Relaxed crystal structures

ZnInGeAs3 (C2221), relaxed in r2SCAN+rVV10:
{"group": "C222_1", "cell": {"a": 5.8, "b": 17.299, "c": 5.778}, "sites": [["In", "4b", 0, 0.2544, 0.25], ["Zn", "4b", 0, 0.9207, 0.25], ["Ge", "4b", 0, 0.5786, 0.25], ["As", "4a", 0.2496, 0, 0], ["As", "8c", 0.7545, 0.1569, 0.0091]]}

ZnGaSnAs3 (C2221), relaxed in r2SCAN+rVV10:
{"group": "C222_1", "cell": {"a": 5.761, "b": 17.396, "c": 5.783}, "sites": [["Ga", "4b", 0, 0.2506, 0.25], ["Zn", "4b", 0, 0.9141, 0.25], ["Sn", "4b", 0, 0.5845, 0.25], ["As", "4a", 0.2231, 0, 0], ["As", "8c", 0.7624, 0.1706, 0.9894]]}

LuZnHfN3 (P63mc), relaxed in r2SCAN+rVV10:
{"group": "P6_3mc", "cell": {"a": 3.285, "c": 15.885}, "sites": [["Hf", "2a", 0, 0, 0.06], ["Lu", "2b", "1/3", "2/3", 0.2365], ["Zn", "2b", "1/3", "2/3", 0.8795], ["N", "2b", "1/3", "2/3", 0.0016], ["N", "2b", "1/3", "2/3", 0.6468], ["N", "2a", 0, 0, 0.318]]}

LuZnHfN3 (R3m), relaxed in r2SCAN+rVV10:
{"group": "R3m", "cell": {"a": 3.282, "c": 23.874}, "sites": [["Hf", "3a", 0, 0, 0.3741], ["Lu", "3a", 0, 0, 0.1583], ["Zn", "3a", 0, 0, 0.9204], ["N", "3a", 0, 0, 0.0016], ["N", "3a", 0, 0, 0.7651], ["N", "3a", 0, 0, 0.5458]]}

ZnTaWN3 (R3m), relaxed in r2SCAN+rVV10:
{"group": "R3m", "cell": {"a": 2.933, "c": 25.476}, "sites": [["W", "3a", 0, 0, 0.3831], ["Ta", "3a", 0, 0, 0.4949], ["Zn", "3a", 0, 0, 0.9279], ["N", "3a", 0, 0, 0.0024], ["N", "3a", 0, 0, 0.1036], ["N", "3a", 0, 0, 0.2149]]}

ZnTaWN3 (P3m1), relaxed in r2SCAN+rVV10:
{"group": "P3m1", "cell": {"a": 2.939, "c": 8.997}, "sites": [["W", "1b", "1/3", "2/3", 0.136], ["Ta", "1b", "1/3", "2/3", 0.4547], ["Zn", "1a", 0, 0, 0.7937], ["N", "1a", 0, 0, 0.0015], ["N", "1a", 0, 0, 0.2854], ["N", "1a", 0, 0, 0.5901]]}

ZnTaWN3 (P63mc), relaxed in r2SCAN+rVV10:
{"group": "P6_3mc", "cell": {"a": 2.922, "c": 16.469}, "sites": [["Zn", "2a", 0, 0, 0], ["W", "2b", "1/3", "2/3", 0.6686], ["Ta", "2b", "1/3", "2/3", 0.8421], ["N", "2b", "1/3", "2/3", 0.0918], ["N", "2b", "1/3", "2/3", 0.2512], ["N", "2b", "1/3", "2/3", 0.4232]]}

ZnHfTaN3 (R3m), relaxed in r2SCAN+rVV10:
{"group": "R3m", "cell": {"a": 3.117, "c": 24.27}, "sites": [["Hf", "3a", 0, 0, 0.7126], ["Ta", "3a", 0, 0, 0.1564], ["Zn", "3a", 0, 0, 0.9235], ["N", "3a", 0, 0, 0.0021], ["N", "3a", 0, 0, 0.4354], ["N", "3a", 0, 0, 0.545]]}

ZnGaSnAs3 (Cm), relaxed in r2SCAN+rVV10:
{"group": "Cm", "cell": {"a": 13.564, "b": 4.097, "c": 5.76, "beta": 115.17}, "sites": [["Zn", "2a", 0, 0, 0], ["Ga", "2a", 0.3406, 0, 0.3277], ["Sn", "2a", 0.6695, 0, 0.6498], ["As", "2a", 0.1691, 0, 0.9338], ["As", "2a", 0.4956, 0, 0.2203], ["As", "2a", 0.8456, 0, 0.5727]]}

ZnGaSnAs3 (P2221), relaxed in r2SCAN+rVV10:
{"group": "P222_1", "cell": {"a": 5.777, "b": 17.388, "c": 5.769}, "sites": [["Zn", "2c", 0, 0.9152, 0.25], ["Sn", "2c", 0, 0.2554, 0.25], ["Ga", "2c", 0, 0.5792, 0.25], ["Sn", "2d", 0.5, 0.0855, 0.25], ["Ga", "2d", 0.5, 0.4199, 0.25], ["Zn", "2d", 0.5, 0.7442, 0.25], ["As", "2a", 0.2262, 0, 0], ["As", "2b", 0.7485, 0.5, 0], ["As", "4e", 0.7506, 0.1704, 0.9745], ["As", "4e", 0.2616, 0.341, 0.9869]]}

ZnGaSnAs3 (P21), relaxed in r2SCAN+rVV10:
{"group": "P2_1", "cell": {"a": 8.138, "b": 6.718, "c": 12.232, "beta": 119.97}, "sites": [["Ga", "2a", 0.1708, 0, 0.8913], ["Ga", "2a", 0.6678, -0.0004, 0.8921], ["Zn", "2a", 0.1673, 0.0034, 0.2197], ["Sn", "2a", 0.6628, 0.0017, 0.2175], ["Sn", "2a", 0.3315, 0.5038, 0.4423], ["Zn", "2a", 0.8275, 0.5044, 0.4399], ["As", "2a", 0.1557, 0.3675, 0.8925], ["As", "2a", 0.6831, 0.3671, 0.8942], ["As", "2a", 0.1575, 0.3693, 0.2105], ["As", "2a", 0.6654, 0.3919, 0.2212], ["As", "2a", 0.3167, 0.8918, 0.4385], ["As", "2a", 0.8501, 0.8675, 0.4485]]}
